Relaxed structures: HfSe2 on MoTeS

In the stack, the two sheets are strained by up to about 3% to share a cell.

The stack (Hf3Mo4S4Se6Te4), relaxed in r2SCAN+rVV10:
21
Lattice="6.6041 0 0 -3.3021 5.7194 0 0 0 23.8466" pbc="T T F"
Te 0 1.906 6.98
Te 3.302 1.906 6.98
Te -1.651 4.766 6.979
Te 1.651 4.766 6.98
Mo 3.304 0.001 8.892
Mo 6.603 0 8.892
Mo -1.652 2.861 8.892
Mo 1.651 2.857 8.892
S -0.004 1.907 10.379
S 3.303 1.907 10.383
S -1.649 4.771 10.371
S 1.652 4.761 10.375
Se 4.713 0.174 13.757
Se 1.413 2.077 13.754
Se -1.892 3.978 13.761
Hf 0.31 0.17 15.286
Hf 3.612 2.076 15.289
Hf 0.31 3.982 15.287
Se 2.511 0.17 16.823
Se -0.79 2.076 16.824
Se 2.51 3.983 16.823
